Relaxed crystal structures

KTaO2 (P63/mmc), relaxed in r2SCAN:
{"group": "P6_3/mmc", "cell": {"a": 2.992, "c": 12.928}, "sites": [["K", "2a", 0, 0, 0], ["Ta", "2d", "1/3", "2/3", 0.75], ["O", "4f", "1/3", "2/3", 0.1502]]}

RbCa2Ta3O10 (P21/c), relaxed in r2SCAN:
{"group": "P2_1/c", "cell": {"a": 15.156, "b": 5.422, "c": 5.445, "beta": 89.54}, "sites": [["Rb", "2b", 0.5, 0, 0], ["Ca", "4e", 0.1457, 1.0035, 0.0239], ["Ta", "2c", 0, 0, 0.5], ["Ta", "4e", 0.2833, -0.0042, 0.4941], ["O", "4e", 0.0213, 0.6881, 0.3102], ["O", "4e", 0.1253, 0.0722, 0.4747], ["O", "4e", 0.2404, 0.7267, 0.2631], ["O", "4e", 0.2695, 0.2825, 0.7074], ["O", "4e", 0.3991, 0.9517, 0.4977]]}

KCa2Ta3O10 (P21/m), relaxed in r2SCAN:
{"group": "P2_1/m", "cell": {"a": 7.718, "b": 7.694, "c": 15.104, "beta": 96.98}, "sites": [["K", "2e", 0.3668, 0.25, 0.4677], ["K", "2e", 0.8722, 0.25, 0.4866], ["Ca", "2e", 0.2866, 0.25, 0.1454], ["Ca", "2e", 0.7633, 0.25, 0.1445], ["Ca", "2e", 0.2965, 0.75, 0.1542], ["Ca", "2e", 0.8159, 0.75, 0.1496], ["Ta", "2a", 0, 0, 0], ["Ta", "2b", 0.5, 0, 0], ["Ta", "4f", 0.0707, 0.0051, 0.2839], ["Ta", "4f", 0.5771, -0.0018, 0.2857], ["O", "4f", 0.2458, 0.0607, 0.9818], ["O", "2e", 0.9614, 0.25, 0.0314], ["O", "2e", 0.5656, 0.25, 0.9838], ["O", "4f", 0.0681, 0.9521, 0.1259], ["O", "4f", 0.5055, 0.0391, 0.127], ["O", "4f", 0.3194, 0.9938, 0.2667], ["O", "4f", 0.8132, 0.0068, 0.2426], ["O", "2e", 0.065, 0.25, 0.2379], ["O", "2e", 0.0559, 0.75, 0.2752], ["O", "2e", 0.5676, 0.25, 0.268], ["O", "2e", 0.5737, 0.75, 0.2448], ["O", "4f", 0.0846, 0.0395, 0.4005], ["O", "4f", 0.6212, 0.9922, 0.4036]]}
